Relaxed crystal structures

Pt2Ga2Al (P-3m1), relaxed in r2SCAN:
{"group": "P-3m1", "cell": {"a": 4.245, "c": 5.178}, "sites": [["Pt", "2d", "1/3", "2/3", 0.1607], ["Ga", "2d", "1/3", "2/3", 0.6443], ["Al", "1a", 0, 0, 0]]}
